Relaxed crystal structures

Mn3Si2Se6 (P-31c), relaxed in r2SCAN:
{"group": "P-31c", "cell": {"a": 6.501, "c": 13.514}, "sites": [["Mn", "2c", "1/3", "2/3", 0.25], ["Mn", "4f", "1/3", "2/3", -0.0037], ["Si", "4e", 0, 0, 0.0849], ["Se", "12i", -0.0038, 0.3385, 0.6265]]}

Ag2MnSiSe4 (Pmn21), relaxed in r2SCAN:
{"group": "Pmn2_1", "cell": {"a": 7.949, "b": 7.298, "c": 6.834}, "sites": [["Ag", "4b", 0.2602, 0.1813, 0], ["Mn", "2a", 0, 0.6447, 0.0285], ["Si", "2a", 0, 0.3277, 0.5211], ["Se", "2a", 0, 0.334, 0.1871], ["Se", "2a", 0, 0.613, 0.6555], ["Se", "4b", 0.2353, 0.1689, 0.6187]]}

Ag2MnSiSe4 (Pc), relaxed in r2SCAN:
{"group": "Pn", "cell": {"a": 8.267, "b": 7.045, "c": 6.827, "beta": 90.23}, "sites": [["Ag", "2a", 0.75, 0.18, 0], ["Ag", "2a", 0.0046, 0.6458, 0.0196], ["Mn", "2a", 0.2614, 0.1847, 0.0114], ["Si", "2a", 0.0074, 0.3173, 0.5184], ["Se", "2a", 0.0126, 0.3051, 0.1837], ["Se", "2a", 1.0011, 0.6232, 0.6301], ["Se", "2a", 0.2353, 0.1756, 0.6397], ["Se", "2a", 0.778, 0.1629, 0.6183]]}
